Relaxed structures from a DFT study of a vacancy of W in free-standing monolayer WS2 (2H) under 4% biaxial tension

They can include metastable forms and reference structures, such as a clean host or a free molecule. Learned potentials proposed many of the starting structures, and made any amorphous part.

A slab (S72W35), relaxed in r2SCAN+rVV10:
107
Lattice="19.7807 0 0 -9.8903 17.1306 0 0 0 19" pbc="T T F"
S 3.243 1.884 8.006
S 6.591 1.905 7.98
S 9.89 1.909 7.977
S 13.193 1.91 7.975
S 16.528 1.866 8.009
S -0.037 2.13 7.956
S 1.656 4.842 7.972
S 4.95 4.75 7.971
S 8.244 4.757 7.976
S 11.54 4.759 7.978
S 14.837 4.753 7.983
S -1.672 4.87 7.976
S -3.302 7.635 7.976
S 3.304 7.64 7.967
S 6.6 7.612 7.975
S 9.89 7.613 7.977
S 13.184 7.609 7.977
S -0.001 7.657 7.966
S -4.925 10.449 7.968
S -1.641 10.471 7.971
S 1.643 10.474 7.971
S 4.929 10.453 7.975
S 8.246 10.472 7.981
S 11.53 10.469 7.972
S 6.509 13.249 7.977
S -6.526 13.276 7.973
S -3.258 13.303 7.967
S -0.001 13.316 7.971
S 3.26 13.301 7.968
S 9.9 13.381 8.01
S 8.066 16.034 7.96
S -8.031 16.102 7.96
S -4.837 16.143 7.975
S 4.869 16.144 7.976
S -1.626 16.173 7.976
S 1.623 16.171 7.97
W 6.64 0 9.508
W 9.891 0 9.5
W 13.141 0 9.492
W 4.929 2.845 9.497
W 14.853 2.845 9.501
W 8.241 2.856 9.5
W 11.541 2.856 9.498
W -1.598 2.972 9.465
W 1.6 2.972 9.53
W -3.32 5.75 9.509
W 3.32 5.75 9.487
W 6.594 5.709 9.495
W 9.891 5.71 9.499
W 13.188 5.708 9.502
W 0 5.784 9.498
W -4.945 8.565 9.5
W -1.648 8.585 9.501
W 1.648 8.585 9.497
W 4.946 8.565 9.498
W 8.244 8.566 9.5
W 11.538 8.566 9.497
W -6.571 11.38 9.489
W -3.28 11.411 9.497
W 0 11.42 9.5
W 3.28 11.41 9.501
W 6.571 11.38 9.509
W 9.891 11.44 9.499
W -4.881 14.238 9.498
W 4.881 14.238 9.501
W -8.116 14.26 9.534
W -1.631 14.265 9.501
W 1.632 14.265 9.499
W 8.116 14.26 9.469
W -6.517 17.029 9.464
W 6.518 17.028 9.533
S 3.254 1.866 10.988
S 6.589 1.911 11.025
S 9.892 1.909 11.022
S 13.192 1.905 11.018
S 16.539 1.883 10.99
S 0.04 2.125 11.037
S -1.655 4.841 11.025
S 4.945 4.754 11.014
S 8.242 4.76 11.02
S 11.538 4.758 11.022
S 14.832 4.75 11.027
S 1.672 4.869 11.021
S -3.303 7.64 11.03
S 3.303 7.635 11.021
S 6.598 7.609 11.021
S 9.892 7.613 11.02
S 13.182 7.612 11.022
S 0.002 7.657 11.031
S 4.926 10.449 11.03
S -4.929 10.453 11.022
S -1.643 10.473 11.028
S 1.641 10.471 11.028
S 8.251 10.469 11.025
S 11.536 10.471 11.016
S -6.508 13.248 11.022
S -3.26 13.301 11.031
S 0.001 13.316 11.028
S 3.258 13.302 11.033
S 6.525 13.274 11.026
S 9.881 13.379 10.992
S -8.065 16.032 11.041
S -4.869 16.145 11.024
S 4.838 16.143 11.025
S 8.026 16.097 11.044
S -1.622 16.172 11.03
S 1.626 16.173 11.024

A slab (S72W35, net moment 2 μB), relaxed in r2SCAN+rVV10:
107
Lattice="19.7807 0 0 -9.8903 17.1306 0 0 0 19" pbc="T T F"
S 3.296 1.916 7.996
S 6.611 1.912 7.983
S 9.903 1.909 7.981
S 13.206 1.905 7.982
S 16.551 1.854 8.015
S 0.019 2.097 7.979
S 14.849 4.745 7.981
S -1.65 4.846 7.977
S 1.673 4.845 7.98
S 4.962 4.767 7.982
S 8.257 4.762 7.981
S 11.552 4.756 7.982
S -3.3 7.634 7.978
S 3.303 7.636 7.975
S 6.604 7.613 7.981
S 9.899 7.612 7.983
S 13.191 7.607 7.981
S 0 7.654 7.972
S 4.922 10.445 7.976
S -4.936 10.458 7.979
S -1.65 10.475 7.975
S 1.634 10.47 7.975
S 8.25 10.465 7.981
S 11.535 10.468 7.982
S 6.501 13.244 7.975
S -6.529 13.282 7.967
S -3.274 13.313 7.977
S -0.011 13.318 7.976
S 3.248 13.296 7.97
S 9.88 13.371 8.01
S 8.02 16.031 7.952
S 4.844 16.133 7.976
S -4.876 16.164 7.973
S -1.631 16.178 7.976
S 1.62 16.17 7.976
S -8.17 16.146 8.097
W 6.634 0.004 9.505
W 9.89 0.001 9.504
W 14.87 2.838 9.503
W 4.957 2.863 9.505
W 8.258 2.86 9.505
W 11.554 2.853 9.504
W -1.563 2.959 9.501
W 1.655 2.958 9.505
W -3.308 5.741 9.504
W 6.608 5.714 9.504
W 9.903 5.709 9.504
W 13.2 5.704 9.504
W 0.007 5.778 9.503
W 3.324 5.754 9.504
W -4.945 8.566 9.504
W -1.649 8.585 9.504
W 1.647 8.583 9.503
W 4.945 8.562 9.504
W 8.249 8.565 9.504
W 11.546 8.563 9.504
W -6.582 11.397 9.504
W -3.288 11.416 9.504
W -0.008 11.421 9.504
W 3.272 11.406 9.503
W 6.566 11.371 9.503
W 9.889 11.433 9.503
W -8.124 14.231 9.503
W 4.871 14.228 9.502
W 8.094 14.239 9.501
W -4.905 14.258 9.504
W -1.641 14.274 9.504
W 1.624 14.264 9.503
W 6.509 17.012 9.501
W -6.484 17.116 9.505
W 3.251 17.125 9.502
S -8.168 16.146 10.913
S 3.296 1.916 11.014
S 6.612 1.912 11.027
S 9.904 1.909 11.027
S 13.207 1.904 11.024
S 16.552 1.852 10.988
S 0.02 2.098 11.028
S 14.849 4.744 11.025
S -1.649 4.844 11.029
S 1.673 4.846 11.028
S 4.962 4.768 11.027
S 8.257 4.762 11.027
S 11.552 4.756 11.026
S -3.3 7.634 11.029
S 3.303 7.637 11.032
S 6.604 7.614 11.027
S 9.899 7.612 11.026
S 13.191 7.607 11.027
S 0 7.654 11.035
S 4.922 10.445 11.03
S -4.936 10.458 11.029
S -1.649 10.475 11.032
S 1.635 10.47 11.032
S 8.249 10.466 11.026
S 11.534 10.468 11.026
S 6.502 13.246 11.029
S -6.531 13.282 11.04
S -3.274 13.313 11.032
S -0.01 13.318 11.032
S 3.249 13.297 11.036
S 9.879 13.372 10.995
S 8.022 16.035 11.048
S 4.845 16.133 11.027
S -4.876 16.163 11.036
S -1.63 16.177 11.033
S 1.622 16.17 11.03

A slab (S72W35), relaxed in r2SCAN+rVV10:
107
Lattice="19.7807 0 0 -9.8903 17.1306 0 0 0 19" pbc="T T F"
S -4.901 16.177 7.95
S 3.319 1.934 7.983
S 6.623 1.91 7.983
S 9.915 1.901 7.977
S 13.217 1.891 7.98
S 16.558 1.857 8.011
S 0.052 2.125 7.968
S 11.561 4.744 7.98
S 14.858 4.736 7.979
S -1.645 4.84 7.979
S 4.968 4.78 7.976
S 8.264 4.754 7.978
S 1.682 4.87 7.973
S -3.297 7.633 7.975
S 3.302 7.649 7.971
S 6.603 7.608 7.979
S 9.904 7.595 7.979
S 13.199 7.591 7.978
S -0.001 7.662 7.968
S 4.917 10.446 7.973
S 8.233 10.436 7.98
S 11.546 10.438 7.986
S -4.937 10.453 7.973
S -1.659 10.483 7.973
S 1.629 10.479 7.974
S 6.513 13.238 7.978
S -6.573 13.283 7.952
S -3.311 13.33 7.986
S -0.018 13.324 7.974
S 3.254 13.299 7.971
S 9.872 13.286 7.988
S 8.077 16.021 7.977
S 4.877 16.132 7.984
S -1.631 16.177 7.972
S 1.632 16.166 7.976
S -8.493 16.322 8.48
W 3.47 0.047 9.498
W 11.566 2.843 9.502
W 14.877 2.83 9.502
W -1.569 2.944 9.499
W 4.964 2.876 9.498
W 8.272 2.854 9.5
W 1.657 2.982 9.498
W -3.302 5.741 9.501
W 6.614 5.71 9.501
W 9.91 5.697 9.502
W 13.21 5.69 9.502
W 0.013 5.787 9.499
W 3.331 5.77 9.499
W 8.251 8.546 9.503
W 11.553 8.537 9.502
W -4.942 8.562 9.502
W -1.65 8.59 9.501
W 1.644 8.591 9.501
W 4.943 8.565 9.502
W -6.576 11.393 9.502
W -3.304 11.416 9.501
W -0.018 11.429 9.501
W 3.271 11.409 9.503
W 6.558 11.359 9.504
W 9.88 11.391 9.503
W 11.583 14.099 9.502
W 4.884 14.223 9.504
W 8.135 14.202 9.505
W -4.969 14.288 9.499
W -1.65 14.281 9.5
W 1.625 14.262 9.502
W 6.555 17.015 9.504
W -3.266 17.126 9.499
W 0.002 17.127 9.501
W 3.266 17.118 9.503
S -8.49 16.321 10.526
S 3.32 1.934 11.013
S 6.622 1.91 11.015
S 9.914 1.901 11.025
S 13.217 1.892 11.025
S 16.561 1.86 10.992
S 0.054 2.121 11.025
S 11.561 4.744 11.024
S 14.859 4.737 11.024
S -1.643 4.838 11.02
S 4.967 4.779 11.023
S 8.263 4.753 11.024
S 1.682 4.868 11.025
S -3.296 7.633 11.027
S 3.301 7.647 11.03
S 6.602 7.606 11.024
S 9.904 7.594 11.025
S 13.2 7.591 11.026
S -0.001 7.661 11.033
S 4.916 10.444 11.032
S 8.234 10.436 11.027
S 11.547 10.438 11.019
S -4.936 10.454 11.029
S -1.659 10.483 11.028
S 1.627 10.478 11.029
S 6.513 13.237 11.03
S -3.311 13.331 11.014
S -0.02 13.323 11.029
S 3.252 13.298 11.036
S 9.875 13.286 11.018
S 8.077 16.02 11.033
S 4.876 16.133 11.025
S -4.902 16.178 11.048
S -1.633 16.177 11.028
S 1.63 16.167 11.028
S -6.571 13.284 11.05

A slab (S72W35, net moment 4 μB), relaxed in r2SCAN+rVV10:
107
Lattice="19.7807 0 0 -9.8903 17.1306 0 0 0 19" pbc="T T F"
S 3.277 1.892 7.999
S 6.598 1.907 7.979
S 9.891 1.907 7.976
S 13.184 1.907 7.977
S 16.507 1.89 7.999
S 0 2.037 8.047
S -1.66 4.842 7.968
S 1.66 4.842 7.968
S 4.951 4.759 7.978
S 8.244 4.758 7.978
S 11.538 4.758 7.978
S 14.831 4.758 7.977
S -3.302 7.633 7.973
S 3.302 7.633 7.973
S 6.597 7.61 7.977
S 9.891 7.61 7.978
S 13.184 7.61 7.976
S 0 7.65 7.971
S -4.93 10.452 7.973
S -1.643 10.471 7.972
S 1.643 10.471 7.972
S 4.93 10.452 7.973
S 8.243 10.462 7.978
S 11.537 10.461 7.978
S -6.527 13.27 7.967
S -3.265 13.305 7.971
S 0 13.317 7.972
S 3.264 13.304 7.97
S 6.527 13.27 7.967
S 9.89 13.345 7.998
S -4.866 16.147 7.967
S 4.866 16.146 7.967
S 8.127 16.112 8.049
S -1.628 16.173 7.973
S 1.628 16.173 7.973
S -8.136 16.117 8.065
W 9.891 0 9.5
W 4.943 2.854 9.501
W 8.245 2.856 9.5
W 11.537 2.855 9.5
W 14.839 2.852 9.5
W -1.644 2.974 9.5
W 1.647 2.974 9.5
W -3.315 5.743 9.5
W 3.315 5.744 9.501
W 6.596 5.71 9.5
W 9.891 5.709 9.5
W 13.186 5.71 9.5
W 0 5.769 9.5
W -4.946 8.564 9.5
W -1.649 8.582 9.5
W 1.649 8.582 9.5
W 4.946 8.564 9.5
W 8.243 8.561 9.5
W 11.539 8.561 9.5
W -6.573 11.387 9.5
W -3.283 11.41 9.5
W 0 11.42 9.5
W 3.283 11.41 9.5
W 6.573 11.387 9.5
W 9.89 11.421 9.5
W -8.139 14.207 9.5
W -4.896 14.246 9.5
W 4.894 14.245 9.499
W 8.138 14.214 9.5
W -1.633 14.268 9.5
W 1.633 14.267 9.499
W -6.484 17.073 9.5
W -3.258 17.128 9.5
W 3.259 17.128 9.499
W 6.491 17.067 9.499
S -8.136 16.117 10.935
S 8.127 16.112 10.95
S 3.277 1.892 11.002
S 6.598 1.907 11.022
S 9.891 1.906 11.023
S 13.184 1.906 11.022
S 16.506 1.889 11
S 0 2.037 10.954
S -1.66 4.842 11.032
S 1.66 4.842 11.032
S 4.951 4.759 11.023
S 8.244 4.758 11.023
S 11.538 4.758 11.022
S 14.831 4.758 11.022
S -3.302 7.633 11.026
S 3.302 7.633 11.027
S 6.597 7.611 11.024
S 9.891 7.61 11.022
S 13.184 7.61 11.023
S 0 7.65 11.029
S -4.93 10.452 11.027
S -1.643 10.471 11.027
S 1.643 10.471 11.027
S 4.93 10.453 11.027
S 8.243 10.462 11.022
S 11.537 10.461 11.022
S -6.527 13.27 11.033
S -3.265 13.305 11.028
S 0 13.317 11.027
S 3.264 13.304 11.028
S 6.526 13.271 11.032
S 9.89 13.345 11.002
S -4.866 16.147 11.033
S 4.866 16.146 11.032
S -1.628 16.173 11.027
S 1.628 16.173 11.026

A slab (S72W35), relaxed in HSE06:
107
Lattice="19.7116 0 0 -9.8558 17.0708 0 0 0 19" pbc="T T F"
S 3.226 1.874 8.014
S 6.567 1.898 7.983
S 9.855 1.902 7.978
S 13.147 1.905 7.976
S 16.475 1.855 8.018
S -0.04 2.15 7.958
S 4.933 4.733 7.972
S 8.215 4.741 7.978
S 11.499 4.743 7.979
S 14.785 4.736 7.986
S 1.65 4.835 7.972
S -1.666 4.866 7.977
S -3.293 7.609 7.979
S -0.002 7.637 7.967
S 3.293 7.616 7.968
S 6.577 7.586 7.977
S 9.855 7.586 7.979
S 13.137 7.582 7.979
S -4.908 10.411 7.971
S -1.635 10.435 7.971
S 1.636 10.438 7.97
S 4.912 10.415 7.977
S 8.218 10.435 7.985
S 11.488 10.433 7.976
S -6.494 13.224 7.975
S 6.475 13.196 7.978
S -3.242 13.253 7.969
S -0.001 13.269 7.971
S 3.244 13.252 7.968
S 9.866 13.34 8.018
S -7.975 16.03 7.96
S 8.015 15.962 7.964
S -4.809 16.079 7.977
S -1.619 16.117 7.978
S 1.615 16.115 7.97
S 4.844 16.082 7.976
W 6.619 -0.001 9.506
W 9.856 0.001 9.496
W 13.093 -0.001 9.488
W 4.912 2.836 9.494
W 8.212 2.846 9.497
W 11.5 2.846 9.494
W 14.8 2.836 9.499
W -1.593 2.981 9.465
W 1.594 2.981 9.53
W -3.309 5.732 9.508
W 3.309 5.733 9.484
W 6.571 5.688 9.492
W 9.856 5.69 9.495
W 13.141 5.688 9.498
W 0 5.774 9.497
W -4.929 8.535 9.497
W 4.929 8.535 9.494
W 8.215 8.536 9.497
W 11.497 8.536 9.494
W -1.643 8.558 9.498
W 1.643 8.558 9.493
W -6.546 11.338 9.488
W 6.546 11.339 9.507
W -3.266 11.369 9.495
W 0 11.38 9.495
W 3.266 11.369 9.497
W 9.856 11.398 9.499
W -8.071 14.2 9.533
W -4.855 14.183 9.498
W -1.623 14.214 9.498
W 1.623 14.215 9.494
W 4.855 14.183 9.499
W 8.071 14.2 9.468
W -6.477 16.96 9.464
W 6.477 16.96 9.534
S 3.238 1.857 10.978
S 6.565 1.906 11.016
S 9.857 1.902 11.013
S 13.144 1.899 11.01
S 16.486 1.876 10.981
S 0.041 2.15 11.036
S 4.928 4.737 11.006
S 8.213 4.743 11.012
S 11.497 4.741 11.013
S 14.779 4.734 11.019
S -1.649 4.836 11.021
S 1.667 4.867 11.016
S -3.292 7.616 11.023
S 0.002 7.638 11.024
S 3.292 7.61 11.013
S 6.574 7.582 11.012
S 9.857 7.585 11.013
S 13.135 7.585 11.014
S -4.911 10.414 11.016
S -1.636 10.437 11.021
S 1.635 10.435 11.02
S 4.906 10.41 11.022
S 8.222 10.431 11.019
S 11.495 10.433 11.01
S -6.474 13.194 11.019
S 6.492 13.222 11.022
S -3.242 13.25 11.026
S 0.001 13.268 11.021
S 3.24 13.252 11.025
S 9.846 13.338 10.982
S -8.014 15.962 11.037
S 7.973 16.029 11.042
S -4.842 16.082 11.021
S -1.614 16.115 11.022
S 1.618 16.116 11.015
S 4.807 16.079 11.02

A slab (S72W35, net moment 2 μB), relaxed in HSE06:
107
Lattice="19.7116 0 0 -9.8558 17.0708 0 0 0 19" pbc="T T F"
S 7.965 15.959 7.95
S 16.499 1.843 8.023
S 3.279 1.915 8.001
S 6.59 1.905 7.986
S 9.869 1.902 7.983
S 13.161 1.897 7.985
S 0.013 2.133 7.967
S 8.228 4.744 7.983
S 11.511 4.738 7.984
S 14.796 4.727 7.984
S -1.646 4.843 7.979
S 1.667 4.841 7.982
S 4.945 4.751 7.984
S -3.29 7.61 7.98
S 0 7.634 7.974
S 3.292 7.613 7.977
S 6.581 7.585 7.983
S 9.864 7.582 7.985
S 13.145 7.578 7.983
S -4.917 10.418 7.98
S -1.644 10.439 7.977
S 1.627 10.435 7.977
S 4.903 10.407 7.979
S 8.22 10.425 7.983
S 11.494 10.426 7.985
S -6.497 13.223 7.965
S 3.231 13.246 7.972
S 6.469 13.192 7.977
S -3.26 13.264 7.979
S -0.011 13.271 7.977
S 9.845 13.322 8.016
S -4.848 16.104 7.972
S -1.621 16.12 7.977
S 1.614 16.113 7.978
S 4.818 16.069 7.978
S -8.147 16.084 8.138
W 6.617 0.001 9.502
W 9.855 0 9.501
W 11.514 2.842 9.501
W 14.818 2.828 9.501
W 4.941 2.854 9.502
W 8.229 2.85 9.502
W -1.555 2.967 9.5
W 1.645 2.965 9.503
W -3.299 5.726 9.501
W 3.313 5.739 9.501
W 6.586 5.693 9.502
W 9.868 5.688 9.502
W 13.154 5.682 9.501
W 0.006 5.769 9.501
W -4.928 8.535 9.501
W 4.928 8.531 9.501
W 8.22 8.533 9.502
W 11.505 8.529 9.502
W -1.644 8.559 9.501
W 1.642 8.556 9.501
W 6.541 11.328 9.501
W -3.276 11.374 9.501
W -0.009 11.382 9.501
W 3.258 11.365 9.501
W 9.853 11.385 9.501
W 13.156 11.351 9.501
W -8.08 14.153 9.501
W -4.885 14.203 9.502
W -1.633 14.223 9.502
W 1.616 14.212 9.501
W 4.845 14.172 9.501
W 8.051 14.181 9.5
W 6.472 16.943 9.501
W -6.438 17.056 9.502
W 3.237 17.063 9.501
S -8.146 16.084 10.867
S 16.499 1.843 10.978
S 3.28 1.915 11.004
S 6.59 1.905 11.018
S 9.869 1.901 11.02
S 13.161 1.897 11.017
S 0.015 2.135 11.037
S 8.228 4.744 11.02
S 11.511 4.738 11.018
S 14.796 4.727 11.018
S -1.646 4.842 11.023
S 1.667 4.843 11.021
S 4.945 4.752 11.019
S -3.29 7.61 11.022
S 0 7.634 11.029
S 3.291 7.613 11.026
S 6.581 7.585 11.02
S 9.864 7.583 11.019
S 13.145 7.578 11.02
S -4.917 10.418 11.023
S -1.644 10.439 11.026
S 1.627 10.435 11.026
S 4.903 10.407 11.024
S 8.22 10.425 11.02
S 11.494 10.426 11.018
S -6.497 13.223 11.039
S 3.231 13.246 11.03
S 6.47 13.193 11.025
S -3.259 13.264 11.024
S -0.011 13.271 11.025
S 9.844 13.322 10.986
S -4.848 16.104 11.032
S -1.621 16.12 11.026
S 1.614 16.113 11.024
S 4.818 16.07 11.023
S 7.965 15.961 11.05

A slab (S72W35, charge -1, net moment 1 μB), relaxed in r2SCAN+rVV10:
107
Lattice="19.7807 0 0 -9.8903 17.1306 0 0 0 19" pbc="T T F"
S 8.013 16.048 7.948
S 3.271 1.887 8.007
S 6.596 1.908 7.985
S 9.894 1.91 7.983
S 13.199 1.909 7.983
S 16.542 1.86 8.014
S -0.001 2.107 7.969
S 1.667 4.842 7.982
S 4.95 4.759 7.984
S 8.248 4.762 7.984
S 11.544 4.761 7.984
S 14.843 4.751 7.981
S -1.656 4.854 7.977
S -3.299 7.638 7.977
S 3.302 7.636 7.976
S 6.601 7.614 7.983
S 9.894 7.619 7.984
S 13.187 7.615 7.983
S 0.003 7.656 7.971
S 4.924 10.448 7.977
S -4.926 10.456 7.979
S -1.641 10.474 7.975
S 1.639 10.471 7.975
S 8.253 10.478 7.985
S 11.535 10.481 7.984
S -6.514 13.27 7.981
S -3.26 13.306 7.973
S -0.004 13.316 7.975
S 3.251 13.298 7.971
S 6.507 13.256 7.978
S 9.881 13.399 8.019
S -8.068 16.075 7.974
S 4.841 16.138 7.977
S -4.865 16.153 7.985
S -1.627 16.173 7.977
S 1.619 16.171 7.976
W 6.64 -0.001 9.506
W 9.889 0 9.504
W 14.862 2.845 9.502
W 1.626 2.945 9.503
W 4.938 2.852 9.506
W 8.245 2.859 9.505
W 11.545 2.857 9.504
W -1.568 2.964 9.501
W -3.312 5.75 9.503
W 6.598 5.712 9.505
W 9.896 5.714 9.505
W 13.194 5.709 9.504
W 0.003 5.782 9.503
W 3.318 5.752 9.505
W -4.941 8.568 9.504
W -1.645 8.586 9.503
W 1.648 8.584 9.504
W 4.944 8.565 9.505
W 8.246 8.571 9.505
W 11.54 8.574 9.505
W -6.567 11.388 9.505
W -3.277 11.414 9.505
W -0.001 11.42 9.504
W 3.275 11.408 9.503
W 6.565 11.379 9.503
W 9.894 11.451 9.505
W -4.881 14.243 9.506
W 4.872 14.234 9.502
W -8.106 14.291 9.505
W -1.632 14.267 9.505
W 1.627 14.264 9.503
W 8.102 14.259 9.504
W 6.509 17.02 9.498
W -6.526 17.067 9.508
W 3.246 17.127 9.503
S 3.269 1.889 11.005
S 6.596 1.909 11.026
S 9.895 1.91 11.026
S 13.2 1.908 11.022
S 16.543 1.857 10.986
S -0.002 2.107 11.035
S 1.665 4.841 11.025
S 4.95 4.76 11.026
S 8.248 4.763 11.026
S 11.545 4.76 11.024
S 14.843 4.75 11.024
S -1.657 4.853 11.027
S -3.299 7.637 11.029
S 3.301 7.636 11.032
S 6.601 7.615 11.026
S 9.894 7.619 11.025
S 13.187 7.614 11.025
S 0.002 7.655 11.035
S 4.924 10.449 11.031
S -4.925 10.455 11.031
S -1.641 10.473 11.032
S 1.64 10.471 11.032
S 8.251 10.478 11.024
S 11.535 10.48 11.026
S -6.515 13.27 11.031
S -3.259 13.305 11.037
S -0.002 13.316 11.032
S 3.253 13.299 11.035
S 6.506 13.256 11.027
S 9.88 13.399 10.99
S -8.063 16.076 11.041
S 4.845 16.139 11.025
S -4.863 16.153 11.027
S -1.626 16.173 11.033
S 1.621 16.171 11.031
S 8.017 16.048 11.052

A slab (S72W35, charge -1, net moment 1 μB), relaxed in r2SCAN+rVV10:
107
Lattice="19.7807 0 0 -9.8903 17.1306 0 0 0 19" pbc="T T F"
S 6.618 1.908 7.983
S 9.913 1.901 7.977
S 13.22 1.892 7.979
S 16.571 1.851 8.014
S 3.31 1.951 7.982
S 0.053 2.134 7.973
S 11.562 4.744 7.979
S 14.861 4.735 7.979
S -1.643 4.845 7.978
S 4.967 4.781 7.977
S 8.263 4.755 7.977
S 1.681 4.877 7.972
S -3.297 7.635 7.974
S 6.601 7.609 7.978
S 9.903 7.597 7.978
S 13.199 7.595 7.977
S -0.001 7.666 7.967
S 3.301 7.652 7.969
S 4.914 10.446 7.97
S 8.233 10.439 7.978
S 11.546 10.445 7.984
S -4.937 10.457 7.972
S -1.658 10.484 7.972
S 1.628 10.48 7.972
S 6.507 13.236 7.974
S -6.569 13.287 7.955
S -3.302 13.326 7.983
S -0.018 13.323 7.972
S 3.251 13.298 7.969
S 9.855 13.288 7.984
S 8.069 16.017 7.975
S 4.872 16.13 7.98
S -4.901 16.175 7.954
S -1.634 16.177 7.971
S 1.63 16.167 7.975
S -8.481 16.316 8.477
W 3.463 0.055 9.5
W 11.567 2.842 9.499
W 14.883 2.827 9.5
W 4.964 2.88 9.499
W 8.267 2.855 9.499
W -1.56 2.953 9.5
W 1.669 2.996 9.499
W -3.3 5.744 9.499
W 6.613 5.712 9.499
W 9.91 5.698 9.499
W 13.212 5.692 9.499
W 0.014 5.793 9.499
W 3.328 5.776 9.499
W 8.25 8.547 9.5
W 11.551 8.543 9.5
W -4.941 8.566 9.499
W -1.65 8.593 9.499
W 1.644 8.594 9.499
W 4.941 8.567 9.499
W -6.571 11.397 9.5
W -3.301 11.417 9.5
W -0.016 11.429 9.499
W 3.269 11.409 9.5
W 6.552 11.36 9.501
W 9.878 11.391 9.501
W 11.574 14.104 9.501
W 4.88 14.222 9.501
W 8.13 14.186 9.502
W -4.952 14.279 9.5
W -1.648 14.28 9.499
W 1.623 14.262 9.5
W 6.553 17.005 9.501
W -3.266 17.122 9.499
W 0.001 17.126 9.499
W 3.265 17.116 9.5
S -8.479 16.316 10.526
S 6.617 1.908 11.015
S 9.912 1.901 11.021
S 13.22 1.892 11.021
S 16.572 1.853 10.987
S 3.311 1.952 11.016
S 0.053 2.134 11.026
S 11.562 4.745 11.02
S 14.861 4.735 11.02
S -1.643 4.846 11.021
S 4.967 4.78 11.021
S 8.262 4.755 11.021
S 1.681 4.877 11.026
S -3.296 7.636 11.025
S 6.601 7.608 11.021
S 9.903 7.596 11.021
S 13.2 7.595 11.022
S -0.001 7.666 11.031
S 3.301 7.651 11.029
S 4.913 10.445 11.03
S 8.233 10.438 11.023
S 11.546 10.444 11.016
S -4.936 10.456 11.028
S -1.657 10.484 11.027
S 1.628 10.48 11.027
S 6.506 13.235 11.028
S -6.568 13.286 11.046
S -3.301 13.326 11.016
S -0.018 13.323 11.027
S 3.25 13.298 11.032
S 9.855 13.287 11.018
S 8.068 16.017 11.028
S 4.872 16.13 11.023
S -4.9 16.176 11.045
S -1.634 16.177 11.027
S 1.629 16.167 11.025

A slab (S72W35, charge -1, net moment 3 μB), relaxed in r2SCAN+rVV10:
107
Lattice="19.7807 0 0 -9.8903 17.1306 0 0 0 19" pbc="T T F"
S 3.278 1.902 8
S 6.603 1.908 7.981
S 9.904 1.904 7.978
S 13.21 1.898 7.98
S 16.56 1.86 8.014
S 0.026 2.122 7.972
S 14.852 4.742 7.98
S 4.956 4.763 7.978
S 8.254 4.756 7.979
S 11.553 4.751 7.98
S -1.65 4.852 7.976
S 1.672 4.864 7.973
S -3.298 7.637 7.974
S 3.304 7.643 7.972
S 6.602 7.609 7.979
S 9.899 7.605 7.979
S 13.194 7.602 7.978
S 0.001 7.663 7.969
S 4.923 10.449 7.972
S -4.932 10.455 7.973
S -1.647 10.478 7.972
S 1.637 10.476 7.972
S 8.244 10.457 7.978
S 11.54 10.459 7.981
S -6.537 13.277 7.966
S -3.273 13.31 7.974
S -0.007 13.319 7.972
S 3.255 13.299 7.969
S 6.514 13.25 7.974
S 9.883 13.342 8
S 8.064 16.046 7.971
S 4.864 16.134 7.977
S -4.876 16.153 7.966
S -1.63 16.175 7.973
S 1.628 16.169 7.974
S -8.182 16.144 8.107
W 11.556 2.848 9.5
W 14.872 2.834 9.5
W 4.947 2.859 9.5
W 8.255 2.854 9.5
W -1.573 2.962 9.5
W 1.633 2.982 9.5
W -3.306 5.748 9.5
W 6.603 5.708 9.5
W 9.902 5.704 9.5
W 13.203 5.699 9.5
W 0.009 5.79 9.5
W 3.324 5.761 9.5
W -4.942 8.566 9.5
W -1.647 8.59 9.5
W 1.648 8.59 9.5
W 4.945 8.566 9.5
W 8.249 8.558 9.5
W 11.547 8.555 9.5
W -6.573 11.391 9.5
W -3.288 11.414 9.5
W -0.006 11.424 9.5
W 3.276 11.409 9.5
W 6.564 11.372 9.5
W 9.888 11.417 9.5
W -8.153 14.198 9.5
W 4.881 14.229 9.5
W 8.124 14.227 9.5
W -4.906 14.253 9.5
W -1.638 14.271 9.5
W 1.628 14.263 9.5
W 6.539 17.012 9.5
W -6.481 17.093 9.5
W -3.261 17.127 9.5
W 0.001 17.128 9.5
W 3.259 17.12 9.5
S -8.182 16.145 10.893
S 3.278 1.902 11
S 6.603 1.908 11.019
S 9.904 1.904 11.022
S 13.21 1.898 11.021
S 16.56 1.86 10.987
S 0.027 2.122 11.028
S 14.852 4.742 11.021
S 4.956 4.763 11.022
S 8.254 4.756 11.021
S 11.553 4.751 11.021
S -1.65 4.852 11.024
S 1.672 4.864 11.027
S -3.298 7.637 11.026
S 3.304 7.643 11.028
S 6.602 7.609 11.021
S 9.899 7.605 11.021
S 13.194 7.602 11.022
S 0.001 7.662 11.032
S 4.923 10.448 11.028
S -4.932 10.455 11.027
S -1.648 10.478 11.028
S 1.637 10.476 11.028
S 8.244 10.457 11.022
S 11.54 10.459 11.019
S -6.537 13.277 11.034
S -3.273 13.31 11.026
S -0.007 13.319 11.028
S 3.255 13.299 11.032
S 6.514 13.25 11.027
S 9.883 13.342 11
S 8.065 16.046 11.029
S 4.864 16.134 11.024
S -4.876 16.153 11.034
S -1.63 16.175 11.027
S 1.627 16.169 11.026
